Relaxed structures: P4/mmm MnPd(001) on Im-3m Li(100)

4 cells of MnPd(001) on 5 of Li(100), with [1-10] along [02-1]; the film is strained by −3.4% and −3.4% in the plane and +3.7% along its normal. The learned potential PET-MAD placed the film on the substrate, for up to three pairs of terminations. DFT then relaxed up to 6 Å on each side of the interface, with the rest of the substrate held and the rest of the film rigid, and the same atoms of each slab alone.

The interface (35 Li, 32 Mn and 32 Pd atoms), relaxed in r2SCAN+rVV10:
99
Lattice="3.4739 6.9478 0 -6.9478 3.4739 0 0 0 38.4" pbc="T T F"
Li 0.001 0.014 6.732
Li -3.473 3.488 6.732
Li 0.001 3.488 6.732
Li -3.473 6.962 6.732
Li 0.001 6.962 6.732
Li -1.736 1.748 8.582
Li -5.21 5.222 8.582
Li -1.736 5.222 8.582
Li 1.738 5.222 8.582
Li -1.736 8.696 8.582
Li 0 0.004 10.259
Li -3.474 3.478 10.259
Li 0 3.478 10.259
Li -3.474 6.952 10.259
Li 0 6.952 10.259
Li -1.737 1.737 11.945
Li -5.211 5.211 11.945
Li -1.737 5.211 11.945
Li 1.737 5.211 11.945
Li -1.737 8.685 11.945
Li 0.034 3.542 13.912
Li -3.225 2.737 14.017
Li -6.036 3.833 14.099
Li -0.948 6.773 14.072
Li -3.699 8.085 14.138
Li -3.553 5.436 14.192
Li 1.703 7.064 14.199
Li -0.888 1.872 16.4
Li -1.757 4.495 16.385
Li 0.863 5.361 16.411
Li -5.224 6.228 16.423
Li -4.38 3.642 16.535
Li -0.016 8.001 16.523
Li -2.596 7.086 16.56
Li -3.501 9.685 16.573
Mn -2.613 2.76 18.619
Mn -0.018 3.622 18.595
Mn -6.1 4.501 18.624
Mn -3.488 5.357 18.61
Mn -0.877 6.219 18.619
Mn 1.718 7.099 18.61
Mn -4.367 7.958 18.625
Mn -1.749 8.835 18.644
Pd -0.884 1.887 20.493
Pd -4.356 3.625 20.497
Pd -1.751 4.49 20.492
Pd 0.852 5.358 20.493
Pd -5.228 6.228 20.494
Pd -2.621 7.093 20.495
Pd -0.013 7.964 20.496
Pd -3.492 9.703 20.494
Mn -2.621 2.754 22.378
Mn -0.015 3.622 22.377
Mn -6.095 4.49 22.378
Mn -3.489 5.359 22.378
Mn -0.884 6.227 22.378
Mn 1.722 7.096 22.378
Mn -4.358 7.964 22.378
Mn -1.753 8.833 22.377
Pd -0.884 1.885 24.252
Pd -4.358 3.622 24.252
Pd -1.752 4.491 24.252
Pd 0.853 5.359 24.252
Pd -5.226 6.228 24.252
Pd -2.621 7.096 24.252
Pd -0.016 7.965 24.252
Pd -3.489 9.701 24.252
Mn -2.621 2.754 26.118
Mn -0.016 3.622 26.118
Mn -6.095 4.491 26.118
Mn -3.489 5.359 26.118
Mn -0.884 6.228 26.118
Mn 1.721 7.096 26.118
Mn -4.358 7.965 26.118
Mn -1.752 8.833 26.118
Pd -0.884 1.885 27.984
Pd -4.358 3.622 27.984
Pd -1.752 4.491 27.984
Pd 0.853 5.359 27.984
Pd -5.226 6.228 27.984
Pd -2.621 7.096 27.984
Pd -0.016 7.965 27.984
Pd -3.489 9.701 27.984
Mn -2.621 2.754 29.85
Mn -0.016 3.622 29.85
Mn -6.095 4.491 29.85
Mn -3.489 5.359 29.85
Mn -0.884 6.228 29.85
Mn 1.721 7.096 29.85
Mn -4.358 7.965 29.85
Mn -1.752 8.833 29.85
Pd -0.884 1.885 31.716
Pd -4.358 3.622 31.716
Pd -1.752 4.491 31.716
Pd 0.853 5.359 31.716
Pd -5.226 6.228 31.716
Pd -2.621 7.096 31.716
Pd -0.016 7.965 31.716
Pd -3.489 9.701 31.716

The strained slab of P4/mmm MnPd(001) alone (32 Mn and 32 Pd atoms), relaxed in r2SCAN+rVV10:
64
Lattice="3.4739 6.9478 0 -6.9478 3.4739 0 0 0 26.88" pbc="T T F"
Mn -2.626 2.757 6.892
Mn -0.02 3.626 6.892
Mn -6.1 4.494 6.892
Mn -3.494 5.363 6.892
Mn -0.889 6.231 6.892
Mn 1.717 7.1 6.892
Mn -4.363 7.968 6.892
Mn -1.757 8.836 6.892
Pd -0.889 1.889 8.757
Pd -4.363 3.626 8.757
Pd -1.757 4.494 8.757
Pd 0.848 5.363 8.757
Pd -5.231 6.231 8.757
Pd -2.626 7.099 8.757
Pd -0.02 7.968 8.757
Pd -3.494 9.705 8.757
Mn -2.626 2.757 10.643
Mn -0.02 3.626 10.643
Mn -6.1 4.494 10.643
Mn -3.494 5.363 10.643
Mn -0.889 6.231 10.643
Mn 1.717 7.099 10.643
Mn -4.363 7.968 10.643
Mn -1.757 8.836 10.643
Pd -0.889 1.889 12.507
Pd -4.363 3.626 12.507
Pd -1.757 4.494 12.507
Pd 0.848 5.363 12.507
Pd -5.231 6.231 12.507
Pd -2.626 7.099 12.507
Pd -0.02 7.968 12.507
Pd -3.494 9.705 12.507
Mn -2.626 2.757 14.373
Mn -0.02 3.626 14.373
Mn -6.1 4.494 14.373
Mn -3.494 5.363 14.373
Mn -0.889 6.231 14.373
Mn 1.717 7.099 14.373
Mn -4.363 7.968 14.373
Mn -1.757 8.836 14.373
Pd -0.889 1.889 16.239
Pd -4.363 3.626 16.239
Pd -1.757 4.494 16.239
Pd 0.848 5.363 16.239
Pd -5.231 6.231 16.239
Pd -2.626 7.099 16.239
Pd -0.02 7.968 16.239
Pd -3.494 9.705 16.239
Mn -2.626 2.757 18.105
Mn -0.02 3.626 18.105
Mn -6.1 4.494 18.105
Mn -3.494 5.363 18.105
Mn -0.889 6.231 18.105
Mn 1.717 7.099 18.105
Mn -4.363 7.968 18.105
Mn -1.757 8.836 18.105
Pd -0.889 1.889 19.971
Pd -4.363 3.626 19.971
Pd -1.757 4.494 19.971
Pd 0.848 5.363 19.971
Pd -5.231 6.231 19.971
Pd -2.626 7.099 19.971
Pd -0.02 7.968 19.971
Pd -3.494 9.705 19.971

The interface (35 Li, 32 Mn and 32 Pd atoms), relaxed in r2SCAN+rVV10:
99
Lattice="3.4739 6.9478 0 -6.9478 3.4739 0 0 0 38.4" pbc="T T F"
Li 0.001 0.014 6.861
Li -3.473 3.488 6.861
Li 0.001 3.488 6.861
Li -3.473 6.962 6.861
Li 0.001 6.962 6.861
Li -1.736 1.748 8.71
Li -5.21 5.222 8.71
Li -1.736 5.222 8.71
Li 1.738 5.222 8.71
Li -1.736 8.696 8.71
Li 0 0.004 10.387
Li -3.474 3.478 10.387
Li 0 3.478 10.387
Li -3.474 6.952 10.387
Li 0 6.952 10.387
Li -1.737 1.737 12.073
Li -5.211 5.211 12.073
Li -1.737 5.211 12.073
Li 1.737 5.211 12.073
Li -1.737 8.685 12.073
Li 0.03 3.441 13.949
Li -0.24 0.237 14.045
Li 0.264 6.642 14.06
Li -3.514 2.607 14.204
Li -3.401 7.706 14.18
Li -4.801 5.062 14.713
Li -2.088 5.242 14.734
Li -2.098 1.266 16.658
Li -5.618 2.956 16.689
Li 2.165 5.574 16.654
Li -1.262 7.352 16.695
Li 0.417 2.127 16.793
Li -0.346 4.707 16.8
Li -3.006 3.825 16.875
Li -3.875 6.483 16.869
Pd -0.405 0.368 18.502
Pd -3.874 2.101 18.515
Pd -1.265 2.975 18.54
Pd 1.338 3.858 18.539
Pd -4.756 4.713 18.502
Pd -2.121 5.595 18.502
Pd 0.478 6.466 18.503
Pd -3.003 8.206 18.514
Mn -2.136 1.24 20.317
Mn 0.473 2.104 20.316
Mn -5.608 2.983 20.315
Mn -3.011 3.856 20.309
Mn -0.401 4.729 20.316
Mn 2.208 5.592 20.317
Mn -3.865 6.45 20.31
Mn -1.268 7.323 20.315
Pd -0.397 0.376 22.219
Pd -3.871 2.114 22.215
Pd -1.267 2.982 22.213
Pd 1.339 3.85 22.213
Pd -4.74 4.719 22.218
Pd -2.135 5.587 22.218
Pd 0.47 6.456 22.219
Pd -3.003 8.192 22.215
Mn -2.135 1.245 24.075
Mn 0.471 2.113 24.075
Mn -5.609 2.982 24.075
Mn -3.003 3.85 24.075
Mn -0.398 4.719 24.075
Mn 2.208 5.587 24.075
Mn -3.872 6.456 24.075
Mn -1.266 7.324 24.075
Pd -0.398 0.376 25.942
Pd -3.872 2.113 25.942
Pd -1.266 2.982 25.942
Pd 1.339 3.85 25.942
Pd -4.74 4.719 25.942
Pd -2.135 5.587 25.942
Pd 0.471 6.456 25.942
Pd -3.003 8.193 25.942
Mn -2.135 1.245 27.808
Mn 0.471 2.113 27.808
Mn -5.609 2.982 27.808
Mn -3.003 3.85 27.808
Mn -0.398 4.719 27.808
Mn 2.208 5.587 27.808
Mn -3.872 6.456 27.808
Mn -1.266 7.324 27.808
Pd -0.398 0.376 29.674
Pd -3.872 2.113 29.674
Pd -1.266 2.982 29.674
Pd 1.339 3.85 29.674
Pd -4.74 4.719 29.674
Pd -2.135 5.587 29.674
Pd 0.471 6.456 29.674
Pd -3.003 8.193 29.674
Mn -2.135 1.245 31.54
Mn 0.471 2.113 31.54
Mn -5.609 2.982 31.54
Mn -3.003 3.85 31.54
Mn -0.398 4.719 31.54
Mn 2.208 5.587 31.54
Mn -3.872 6.456 31.54
Mn -1.266 7.324 31.54

The strained slab of P4/mmm MnPd(001) alone (32 Mn and 32 Pd atoms), relaxed in r2SCAN+rVV10:
64
Lattice="3.4739 6.9478 0 -6.9478 3.4739 0 0 0 26.88" pbc="T T F"
Pd -0.397 0.377 6.994
Pd -3.871 2.113 6.994
Pd -1.265 2.982 6.994
Pd 1.34 3.85 6.994
Pd -4.739 4.719 6.994
Pd -2.134 5.587 6.994
Pd 0.472 6.456 6.994
Pd -3.002 8.193 6.994
Mn -2.134 1.245 8.731
Mn 0.472 2.113 8.731
Mn -5.607 2.982 8.731
Mn -3.002 3.85 8.731
Mn -0.397 4.719 8.731
Mn 2.209 5.587 8.731
Mn -3.871 6.456 8.731
Mn -1.265 7.324 8.731
Pd -0.397 0.376 10.665
Pd -3.871 2.113 10.665
Pd -1.265 2.982 10.665
Pd 1.34 3.85 10.665
Pd -4.739 4.718 10.665
Pd -2.134 5.587 10.665
Pd 0.472 6.455 10.665
Pd -3.002 8.192 10.665
Mn -2.134 1.245 12.507
Mn 0.472 2.113 12.507
Mn -5.608 2.982 12.507
Mn -3.002 3.85 12.507
Mn -0.397 4.719 12.507
Mn 2.209 5.587 12.507
Mn -3.871 6.456 12.507
Mn -1.265 7.324 12.507
Pd -0.397 0.376 14.373
Pd -3.871 2.113 14.373
Pd -1.265 2.982 14.373
Pd 1.34 3.85 14.373
Pd -4.739 4.718 14.373
Pd -2.134 5.587 14.373
Pd 0.472 6.455 14.373
Pd -3.002 8.192 14.373
Mn -2.134 1.245 16.239
Mn 0.472 2.113 16.239
Mn -5.608 2.982 16.239
Mn -3.002 3.85 16.239
Mn -0.397 4.719 16.239
Mn 2.209 5.587 16.239
Mn -3.871 6.456 16.239
Mn -1.265 7.324 16.239
Pd -0.397 0.376 18.105
Pd -3.871 2.113 18.105
Pd -1.265 2.982 18.105
Pd 1.34 3.85 18.105
Pd -4.739 4.718 18.105
Pd -2.134 5.587 18.105
Pd 0.472 6.455 18.105
Pd -3.002 8.192 18.105
Mn -2.134 1.245 19.971
Mn 0.472 2.113 19.971
Mn -5.608 2.982 19.971
Mn -3.002 3.85 19.971
Mn -0.397 4.719 19.971
Mn 2.209 5.587 19.971
Mn -3.871 6.456 19.971
Mn -1.265 7.324 19.971
